Relaxed surfaces of Cd4BH4I7 (P3m1)

Miller indices refer to the conventional cell with roughly a = 8.5 Å, c = 6.8 Å. A slab's termination, or an adsorbate's site, needn't be the most stable one. Unless it was free, the lattice is the bulk crystal's, which may come from another functional.

A (0001) slab (2 B, 8 Cd, 8 H and 14 I atoms), relaxed in r2SCAN+rVV10 with the first 11 atoms held:
32
Lattice="8.5247 0 0 -4.2624 7.3826 0 0 0 24.6712" pbc="T T F"
B 0 0 10.26
I 4.262 0.013 10.602
I 2.143 3.685 10.602
I 6.382 3.685 10.602
H 0 1.143 10.706
H -3.273 6.811 10.706
H 3.273 6.811 10.706
I 2.126 1.227 13.965
I 6.399 1.227 13.965
I 0 4.922 13.983
I 4.262 4.928 13.965
I 2.134 1.232 7.191
I 6.39 1.232 7.191
I 0 4.922 7.196
I 4.262 4.918 7.191
Cd 0 2.454 8.92
Cd 4.262 2.461 8.879
Cd -2.137 6.155 8.92
Cd 2.137 6.155 8.92
H 0 0 9.048
Cd 0 2.458 15.696
Cd 4.262 2.461 15.66
Cd -2.134 6.154 15.696
Cd 2.134 6.154 15.696
H 0 0 15.788
B 0 0 16.997
I 4.262 0.012 17.391
H 0 1.139 17.448
I 2.142 3.685 17.391
I 6.383 3.685 17.391
H -3.276 6.813 17.448
H 3.276 6.813 17.448

A (11-20) slab (3 B, 12 Cd, 12 H and 21 I atoms), relaxed in r2SCAN+rVV10 with the first 22 atoms held:
48
Lattice="6.7754 0 0 0 14.7652 0 0 0 27.1898" pbc="T T F"
Cd 6.757 1.226 11.456
I 1.662 3.698 11.452
I 5.026 6.155 11.469
Cd 6.757 8.608 11.472
I 1.662 11.08 11.475
I 5.026 13.538 11.458
H 1.766 7.954 12.605
I 5.043 2.461 13.595
Cd 6.757 4.931 13.595
H 1.766 6.24 13.595
H 0.109 7.383 13.595
B 1.321 7.383 13.595
I 5.026 9.837 13.595
Cd 6.71 12.304 13.595
I 1.662 14.752 13.595
H 1.766 7.954 14.585
Cd 6.757 1.226 15.734
I 1.662 3.698 15.737
I 5.026 6.155 15.721
Cd 6.757 8.608 15.718
I 1.662 11.08 15.715
I 5.026 13.538 15.731
I 1.129 10.935 6.836
I 5.578 6.167 6.911
Cd 6.721 8.579 7.648
H 1.711 0.354 8.145
H 0.088 14.196 8.69
B 1.271 14.446 9.035
I 5.272 2.421 9.175
H 2 13.476 9.225
Cd 0.146 12.271 9.32
Cd 6.573 4.891 9.39
I 1.769 7.266 9.445
I 4.936 9.962 9.431
H 1.223 0.272 10.126
H 1.223 0.272 17.064
I 1.769 7.266 17.744
Cd 6.573 4.891 17.8
I 4.936 9.962 17.759
Cd 0.146 12.271 17.87
I 5.272 2.421 18.015
H 2 13.476 17.965
B 1.271 14.446 18.155
H 0.088 14.196 18.499
H 1.711 0.354 19.044
Cd 6.721 8.579 19.542
I 5.578 6.167 20.278
I 1.129 10.935 20.354

A (10-12) slab (4 B, 16 Cd, 16 H and 28 I atoms), relaxed in r2SCAN+rVV10 with the first 23 atoms held:
64
Lattice="8.5247 0 0 0 16.2456 0 0 0 27.5627" pbc="T T F"
I 0 2.691 11.805
I 4.262 2.692 11.823
I 2.143 9.694 12.345
I 6.382 9.694 12.345
H 0 5.697 12.47
Cd 2.123 4.53 12.866
Cd 6.402 4.53 12.866
I 2.137 15.573 13.348
I 6.388 15.573 13.348
H 0 7.427 13.5
B 0 6.202 13.571
I 4.262 6.357 13.876
H 0.99 5.869 14.215
H 7.535 5.869 14.215
Cd 0 1.151 14.364
Cd 4.262 1.162 14.411
I 0 12.228 14.902
I 4.262 12.226 14.884
I 2.12 2.984 15.424
I 6.405 2.984 15.424
H 4.262 15.233 15.549
Cd 2.139 14.066 15.945
Cd 6.385 14.066 15.945
I 2.109 12.902 7.29
I 6.415 12.902 7.29
Cd 0 14.671 8.579
I 0 9.418 8.725
I 4.262 9.476 8.739
Cd 4.262 14.649 8.668
I 2.135 0.304 8.947
I 6.39 0.304 8.947
H 4.262 12.559 9.483
Cd 2.111 11.25 9.778
Cd 6.414 11.25 9.778
I 2.138 6.058 10.256
I 6.387 6.058 10.256
B 4.262 12.936 10.64
H 4.262 14.164 10.755
I 0 13.03 10.958
H 3.264 12.527 11.214
H 5.261 12.527 11.214
Cd 0 7.866 11.336
Cd 4.262 7.867 11.295
I 2.13 8.857 16.303
I 6.395 8.857 16.303
H 4.262 0.683 16.62
B 4.262 15.706 16.661
I 0 15.883 16.972
H 3.276 15.345 17.296
H 5.249 15.345 17.296
Cd 0 10.688 17.411
Cd 4.262 10.654 17.45
I 0 5.469 18.191
I 4.262 5.387 18.506
I 2.106 12.44 18.518
I 6.419 12.44 18.518
Cd 2.138 7.292 18.737
Cd 6.387 7.292 18.737
H 0 9.063 18.717
B 0 8.855 19.933
I 4.262 9.129 19.974
H 0.986 8.149 20.219
H 7.539 8.149 20.219
H 0 9.866 20.582

A (01-12) slab (4 B, 16 Cd, 16 H and 28 I atoms), relaxed in r2SCAN+rVV10 with the first 34 atoms held:
64
Lattice="8.5247 0 0 0 16.2456 0 0 0 29.8562" pbc="T T F"
I 0 7.153 11.812
I 4.262 7.166 11.826
Cd 0 10.098 12.314
Cd 4.262 10.126 12.353
B 4.262 12.912 12.548
H 3.273 13.617 12.714
H 5.252 13.617 12.714
I 0 13.043 12.864
I 2.126 3.806 13.348
I 6.399 3.806 13.348
H 4.262 12.059 13.429
Cd 2.123 6.758 13.899
Cd 6.402 6.758 13.899
I 2.12 9.706 14.395
I 6.405 9.706 14.395
H 0 5.697 14.525
I 4.262 0.443 14.891
I 0 0.456 14.905
Cd 0 3.416 15.432
Cd 4.262 3.388 15.393
B 0 6.202 15.627
H 0.99 6.908 15.793
H 7.535 6.908 15.793
I 4.262 6.333 15.943
I 2.137 13.342 16.427
I 6.388 13.342 16.427
H 0 5.349 16.508
Cd 2.139 0.048 16.978
Cd 6.385 0.048 16.978
I 2.143 2.996 17.474
I 6.382 2.996 17.474
H 4.262 15.233 17.604
I 0 9.979 17.97
I 4.262 9.991 17.984
I 2.126 1.562 7.601
I 6.398 1.562 7.601
I 0 13.816 8.686
I 4.262 13.847 8.69
Cd 0 0.425 9.151
Cd 4.262 0.46 9.153
I 2.129 10.524 10.27
I 6.396 10.524 10.27
Cd 2.139 13.482 10.828
Cd 6.386 13.482 10.828
I 2.131 0.157 11.327
I 6.393 0.157 11.327
H 4.262 12.412 11.443
Cd 0 12.924 18.491
Cd 4.262 12.947 18.508
B 4.262 15.737 18.702
H 3.273 0.196 18.865
H 5.252 0.196 18.865
I 0 15.865 19.035
H 4.262 14.883 19.58
Cd 2.133 9.656 20.108
Cd 6.392 9.656 20.108
H 0 8.055 20.499
I 2.135 12.558 20.591
I 6.389 12.558 20.591
I 4.262 8.364 21.542
B 0 8.687 21.534
H 0.941 9.503 21.663
H 7.584 9.503 21.663
H 0 7.983 22.504

A (11-22) slab (5 B, 20 Cd, 20 H and 35 I atoms), relaxed in r2SCAN+rVV10 with the first 40 atoms held:
80
Lattice="10.8893 0 0 0 14.7652 0 0 0 30.3218" pbc="T T F"
I 0.236 3.698 12.524
Cd 8.391 4.922 12.49
I 5.67 6.155 12.501
I 0.254 11.08 12.509
Cd 8.42 12.314 12.527
I 5.679 13.538 12.494
H 8.499 0 12.626
H 10.305 0.571 13.308
B 9.253 0 13.575
Cd 6.758 1.226 13.848
I 4.017 2.461 13.837
I 9.466 7.369 13.842
I 4.006 9.837 13.824
Cd 6.745 8.608 13.858
H 9.53 13.622 13.924
H 8.756 0.571 14.54
I 2.342 6.155 15.146
Cd 5.054 12.304 15.142
I 7.806 3.698 15.161
Cd 5.083 4.931 15.179
I 7.788 11.08 15.176
I 2.333 13.538 15.153
H 5.162 7.383 15.278
H 6.968 7.954 15.96
B 5.916 7.383 16.227
Cd 3.409 1.226 16.51
I 0.669 2.455 16.476
Cd 3.421 8.608 16.5
I 0.68 9.843 16.489
I 6.129 14.752 16.495
H 6.194 6.24 16.576
H 5.419 7.954 17.192
I 4.452 3.698 17.828
Cd 1.717 4.922 17.794
I 9.886 6.155 17.805
I 4.469 11.08 17.814
Cd 1.747 12.314 17.831
I 9.894 13.538 17.798
H 1.825 0 17.93
H 3.632 0.571 18.612
I 2.162 13.594 7.523
I 10.553 2.606 8.52
I 0.132 9.905 8.581
Cd 2.178 1.252 8.855
I 3.566 3.601 9.294
H 1.471 6.852 9.576
I 9.076 6.166 9.839
Cd 0.677 12.387 9.783
I 8.953 13.633 9.791
Cd 1.026 4.911 10.032
H 2.912 7.768 10.525
B 1.923 7.117 10.717
Cd 10.126 8.644 11.065
Cd 9.994 1.264 11.237
I 7.294 2.484 11.173
I 7.372 9.871 11.16
H 1.042 7.735 11.339
H 2.188 6.153 11.432
I 1.82 14.705 11.387
B 2.595 14.74 18.871
I 8.33 2.54 18.965
Cd 0.172 1.184 19.139
Cd 10.78 8.621 19.143
I 2.727 7.369 19.162
H 2.883 13.589 19.176
I 8.14 9.831 19.389
H 2.119 0.498 19.867
Cd 9.19 12.288 20.292
I 1.219 3.58 20.504
I 1.042 11.04 20.511
Cd 9.45 4.794 20.624
H 8.801 6.728 20.908
H 10.565 7.697 20.951
I 6.616 13.565 20.973
Cd 7.95 1.172 21.472
B 9.783 7.013 21.629
I 10.488 14.619 21.821
H 10.471 6.068 22.021
H 9.34 7.595 22.579
I 7.971 3.537 22.881

A (10-11) slab (3 B, 12 Cd, 12 H and 21 I atoms), relaxed in r2SCAN+rVV10 with the first 16 atoms held:
48
Lattice="8.5247 0 0 4.2624 10.0204 0 0 0 28.1702" pbc="T T F"
I 2.137 3.445 12.182
I 6.388 3.445 12.182
Cd 4.262 5.517 12.63
Cd 8.525 5.492 12.589
I 6.405 7.562 13.034
I 10.645 7.562 13.034
H 4.262 3.797 14.381
I 4.262 0.732 14.671
I 8.525 0.739 14.688
H 4.262 5.76 14.829
Cd 2.139 2.808 15.116
Cd 6.385 2.808 15.116
B 4.262 4.616 15.274
I 8.525 4.857 15.517
H 3.273 4.497 15.988
H 5.252 4.497 15.988
I 6.374 9.037 7.236
I 10.675 9.037 7.236
I 2.133 2.998 7.692
I 6.392 2.998 7.692
Cd 8.525 1.091 7.919
Cd 4.262 1.105 8.014
H 8.525 9.389 9.434
I 4.262 6.169 9.674
I 8.525 6.22 9.672
H 4.262 1.29 10.144
Cd 6.374 8.231 10.111
Cd 10.675 8.231 10.111
B 4.262 0.087 10.417
I 8.525 0.274 10.687
H 7.526 9.898 11.088
H 9.524 9.898 11.088
I 6.395 8.027 17.069
I 10.655 8.027 17.069
Cd 4.262 0.074 17.617
Cd 8.525 0.1 17.566
I 2.106 2.109 18.062
I 6.418 2.109 18.062
H 4.262 8.973 19.293
I 4.262 5.389 19.886
Cd 6.401 7.295 19.865
Cd 10.648 7.295 19.865
I 8.525 5.411 20.221
B 4.262 9.156 20.513
I 8.525 9.431 20.481
H 8.525 0.297 20.816
H 5.248 8.572 21.002
H 11.801 8.572 21.002

A (01-11) slab (3 B, 12 Cd, 12 H and 21 I atoms), relaxed in r2SCAN+rVV10 with the first 30 atoms held:
48
Lattice="8.5247 0 0 -4.2624 10.0204 0 0 0 31.8886" pbc="T T F"
Cd 2.139 0.033 11.799
Cd 6.385 0.033 11.799
I -2.126 7.075 12.182
I 2.126 7.075 12.182
H 0 9.236 12.721
B 4.262 0.035 13.614
H 3.273 0.757 13.556
H 5.252 0.757 13.556
I 0 0.256 13.875
Cd 0 7.344 14.285
Cd 4.262 7.305 14.257
I 4.262 4.349 14.684
I 0 4.365 14.693
H 0 9.515 14.715
I -2.143 7.572 16.357
I 2.143 7.572 16.357
Cd 2.139 4.614 16.791
Cd 6.385 4.614 16.791
I 2.137 1.636 17.174
I 6.388 1.636 17.174
H 4.262 3.797 17.713
H 3.273 5.339 18.548
H 5.252 5.339 18.548
B 4.262 4.616 18.606
I 0 4.838 18.866
Cd 0 1.866 19.249
Cd 4.262 1.905 19.277
H 4.262 4.076 19.707
I 0 8.946 19.684
I 4.262 8.93 19.676
I 2.127 3.13 7.388
I 6.398 3.13 7.388
Cd 0 2.539 9.213
Cd 4.262 2.575 9.207
I 0 9.734 9.654
I 4.262 9.701 9.662
I 2.131 2.965 11.369
I 6.394 2.965 11.369
I 2.131 2.181 21.368
I 6.393 2.181 21.368
Cd -2.13 9.29 21.814
Cd 2.13 9.29 21.814
H 4.262 7.9 22.672
H -3.324 9.637 23.337
H 3.324 9.637 23.337
B 4.262 8.818 23.466
I 0 8.516 23.576
H 4.262 8.442 24.603

A (11-21) slab (4 B, 16 Cd, 16 H and 28 I atoms), relaxed in r2SCAN+rVV10 with the first 30 atoms held:
64
Lattice="10.8893 0 0 0.8789 10.8538 0 0 0 30.6422" pbc="T T F"
I 9.015 1.611 12.606
I 11.125 5.248 12.629
I 4.017 7.052 12.615
I 6.129 10.683 12.61
Cd 8.391 4.391 13.503
Cd 3.409 9.852 13.528
H 0.947 0.873 13.596
H 1.978 2.602 13.641
B 1.701 1.569 14.241
I 5.67 3.56 14.415
I 7.806 7.182 14.423
I 11.559 8.991 14.406
H 2.753 0.984 14.478
Cd 10.095 0.935 15.325
H 1.203 1.887 15.316
Cd 5.083 6.356 15.339
I 7.354 0.087 16.223
I 9.466 3.718 16.217
I 2.342 5.499 16.214
I 4.452 9.136 16.237
Cd 6.745 2.886 17.136
Cd 1.717 8.279 17.111
H 5.162 4.761 17.204
H 6.194 6.49 17.248
B 5.916 5.457 17.849
I 0.254 0.216 18.031
I 4.006 2.025 18.013
I 9.886 7.448 18.023
H 6.968 4.872 18.086
H 5.419 5.775 18.924
I 3.644 1.738 7.273
Cd 2.362 3.853 8.514
I 1.872 6.572 8.479
I 10.502 3.182 9.027
I 5.879 8.819 8.953
H 9.135 7.651 9.439
H 9.706 9.476 9.833
Cd 3.979 0.417 9.896
Cd 10.291 6.069 10.002
B 9.541 8.408 10.355
I 7.379 5.131 10.776
I 2.222 10.519 10.769
H 10.566 8.057 10.933
I 3.617 3.232 11.025
H 8.672 8.425 11.244
Cd 6.729 7.904 11.591
Cd 0.824 2.441 11.78
Cd 3.478 4.856 18.889
Cd 9.202 10.148 18.983
I 0.65 4.067 19.654
I 2.911 7.62 19.84
I 7.794 2.12 19.9
I 6.619 9.417 20.112
Cd 4.988 1.246 20.599
H 10.188 9.761 20.727
Cd 11.208 6.836 20.852
H 9.55 7.937 21.302
I 4.687 4.151 21.599
B 10.209 8.941 21.66
H 11.404 8.759 21.882
I 2.534 0.699 22.118
Cd 1.958 3.408 22.132
H 9.668 9.336 22.655
I 0.714 5.478 23.46

A (10-10) slab (2 B, 8 Cd, 8 H and 14 I atoms), relaxed in r2SCAN+rVV10 with the first 10 atoms held:
32
Lattice="6.7754 0 0 0 8.5247 0 0 0 27.9082" pbc="T T F"
H 1.766 3.273 11.446
H 1.766 5.252 11.446
Cd 6.757 2.139 12.101
Cd 6.757 6.385 12.101
I 5.043 0 13.336
I 5.026 4.262 13.329
I 1.662 2.143 14.573
I 1.662 6.382 14.573
Cd 6.757 0 15.806
Cd 6.71 4.262 15.796
I 1.219 2.126 6.916
I 1.219 6.398 6.916
Cd 0.132 0 8.502
Cd 0.172 4.262 8.507
I 5.042 2.122 9.625
I 5.042 6.403 9.625
H 1.912 4.262 9.757
H 0.152 4.262 10.795
I 1.727 0 10.928
B 1.365 4.262 10.858
I 4.977 2.143 16.994
I 4.977 6.381 16.994
H 2.234 0 17.24
H 0.287 0 17.856
B 1.474 0 18.181
I 1.703 4.262 18.236
H 1.662 0.995 18.888
H 1.662 7.53 18.888
Cd 6.658 2.162 19.366
Cd 6.658 6.363 19.366
I 5.793 0 20.993
I 5.517 4.262 20.96

A (20-21) slab (4 B, 16 Cd, 16 H and 28 I atoms), relaxed in r2SCAN+rVV10 with the first 32 atoms held:
64
Lattice="8.5247 0 0 4.2624 15.4314 0 0 0 25.6098" pbc="T T F"
H 4.262 4.515 10.431
H 4.262 2.513 10.642
B 4.262 3.578 11.222
I 8.525 3.884 11.374
I 6.405 11.59 11.391
I 10.645 11.59 11.391
Cd 8.525 9.487 11.639
Cd 2.139 1.815 11.658
Cd 6.385 1.815 11.658
Cd 4.262 9.524 11.67
H 3.273 3.695 11.937
H 5.252 3.695 11.937
I 2.137 7.418 11.917
I 6.388 7.418 11.917
I 8.525 15.138 11.909
I 4.262 15.151 11.922
H 4.262 10.465 13.673
H 4.262 8.463 13.884
B 4.262 9.527 14.463
I 2.143 2.108 14.633
I 6.382 2.108 14.633
I 8.525 9.833 14.615
Cd 4.262 0.006 14.881
Cd 8.525 0.043 14.912
Cd 6.385 7.765 14.899
Cd 10.664 7.765 14.899
I 4.262 5.657 15.15
I 8.525 5.669 15.164
H 3.273 9.645 15.178
H 5.252 9.645 15.178
I 6.388 13.368 15.158
I 10.661 13.368 15.158
H 8.525 11.957 6.914
H 8.525 13.955 7.114
I 4.262 12.894 7.413
I 2.133 5.31 7.642
I 6.391 5.31 7.642
B 8.525 12.897 7.682
Cd 4.262 3.593 8.532
Cd 8.525 3.588 8.488
Cd 6.396 11.309 8.478
Cd 10.654 11.309 8.478
H 7.579 12.907 8.501
H 9.471 12.907 8.501
I 8.525 9.227 8.595
I 2.122 1.425 8.654
I 6.402 1.425 8.654
I 4.262 9.106 8.688
H 4.262 14.972 16.904
H 8.525 1.447 17.627
I 4.262 0.488 17.836
B 8.525 0.274 17.895
I 6.388 8.13 17.895
I 10.661 8.13 17.895
Cd 4.262 5.948 18.043
Cd 8.525 5.962 18.044
Cd 6.415 13.748 18.044
Cd 10.635 13.748 18.044
H 5.251 15.407 18.588
H 11.798 15.407 18.588
I 4.262 12.031 18.813
I 2.128 4.242 18.913
I 6.397 4.242 18.913
I 8.525 12.051 18.981

A (21-30) slab (5 B, 20 Cd, 20 H and 35 I atoms), relaxed in r2SCAN+rVV10 with the first 32 atoms held:
80
Lattice="6.7754 0 0 0 22.5543 0 0 0 27.8839" pbc="T T F"
H 0.109 1.611 11.388
B 1.321 1.611 11.388
I 1.662 12.897 11.398
H 1.766 0.489 11.604
Cd 6.757 10.469 11.862
Cd 6.757 21.758 11.851
H 1.766 2.359 12.252
I 5.026 8.059 12.323
I 5.043 19.332 12.318
I 1.662 5.643 12.771
I 1.662 16.903 12.786
H 1.766 10.04 13.098
Cd 6.757 3.216 13.241
Cd 6.71 14.499 13.248
I 5.026 0.808 13.707
I 5.026 12.077 13.714
H 0.109 9.666 14.178
B 1.321 9.666 14.178
I 1.662 20.952 14.188
H 1.766 8.544 14.394
Cd 6.757 7.259 14.642
Cd 6.757 18.524 14.652
H 1.766 10.414 15.042
I 5.043 4.833 15.108
I 5.026 16.114 15.113
I 1.662 2.404 15.576
I 1.662 13.698 15.561
H 1.766 18.095 15.889
Cd 6.71 0 16.039
Cd 6.757 11.271 16.032
I 5.026 8.863 16.498
I 5.026 20.132 16.505
I 1.085 11.902 6.831
I 0.936 0.717 6.924
H 1.706 16.212 7.302
I 5.138 7.46 7.916
I 5.24 18.646 7.883
H 0.049 15.46 8.032
Cd 6.591 9.784 8.079
Cd 6.534 21.055 8.125
B 1.223 15.785 8.312
I 1.51 4.769 8.449
H 1.942 14.897 8.772
Cd 0.174 13.658 9.032
Cd 0.106 2.411 9.173
H 1.176 16.637 9.219
I 4.908 11.523 9.626
I 4.81 0.176 9.695
I 1.705 20.116 10.043
I 1.712 8.853 10.052
H 1.816 1.96 10.318
Cd 6.709 6.418 10.292
Cd 6.656 17.7 10.356
I 5.015 4.055 10.865
I 5.038 15.338 10.862
H 0.095 17.673 16.919
I 1.681 6.398 17.03
B 1.304 17.704 16.963
H 1.781 16.588 17.18
Cd 6.691 4.094 17.528
Cd 0.037 15.367 17.576
I 5.001 12.907 17.834
I 5.011 1.624 17.884
H 1.673 18.432 17.882
I 1.822 10.24 18.233
I 1.802 21.586 18.221
Cd 6.592 8.056 18.787
Cd 6.631 19.388 18.784
H 1.206 3.291 18.988
I 5.279 5.671 19.531
I 5.309 17.002 19.505
Cd 0.113 11.957 19.785
Cd 0.139 0.735 19.901
I 1.588 14.265 19.966
H 1.939 1.824 20.095
B 1.245 2.852 20.148
H 0.077 2.702 20.564
H 1.772 3.595 20.925
I 5.683 9.775 21.011
I 5.732 21.059 21.05

A (02-21) slab (4 B, 16 Cd, 16 H and 28 I atoms), relaxed in r2SCAN+rVV10 with the first 37 atoms held:
64
Lattice="8.5247 0 0 -4.2624 15.4314 0 0 0 31.1279" pbc="T T F"
H 4.262 3.422 12.031
Cd 0 1.183 12.312
Cd 4.262 1.229 12.327
Cd -2.139 8.938 12.339
Cd 2.139 8.938 12.339
H 4.262 8.463 13.476
I 2.137 6.244 13.665
I 6.388 6.244 13.665
I 0 13.973 13.676
I 4.262 13.955 13.673
H 3.273 10.192 13.767
H 5.252 10.192 13.767
B 4.262 9.527 14.056
I 2.12 2.115 14.214
I 6.405 2.115 14.214
I 0 9.821 14.231
H 4.262 9.372 15.273
Cd 0 7.133 15.554
Cd 4.262 7.179 15.568
Cd -2.139 14.888 15.58
Cd 2.139 14.888 15.58
H 4.262 14.413 16.717
I 0 4.473 16.914
I 4.262 4.492 16.917
I -2.137 12.194 16.906
I 2.137 12.194 16.906
H 0.99 0.71 17.009
H 7.535 0.71 17.009
B 0 0.046 17.297
I 4.262 0.339 17.472
I -2.12 8.064 17.455
I 2.12 8.064 17.455
H 4.262 15.321 18.514
Cd 2.123 5.406 18.822
Cd 6.402 5.406 18.822
Cd 0 13.082 18.795
Cd 4.262 13.128 18.81
I 0.038 2.512 7.146
I 4.297 2.969 7.205
Cd 2.139 2.75 9.069
Cd 6.444 2.745 9.062
H 4.275 2.341 10.326
I 2.115 0.171 10.433
I 6.42 0.169 10.43
H 3.265 4.067 10.44
H 5.259 4.075 10.439
I 0 8.581 10.438
I 4.262 9.285 10.449
B 4.267 3.455 10.808
I -0.001 3.849 10.948
H -0.774 6.6 19.78
I 2.375 2.748 20.174
I 6.678 2.882 20.194
H 0.66 5.387 20.477
B -0.007 6.4 20.719
I 4.223 6.522 20.681
I -2.126 13.246 20.722
I 2.126 13.278 20.72
H 0.685 7.366 20.892
H -0.725 6.27 21.73
Cd 3.71 4.123 22.205
Cd -0.593 4.315 22.253
I 1.523 4.385 24.034
I 5.749 4.007 24.091
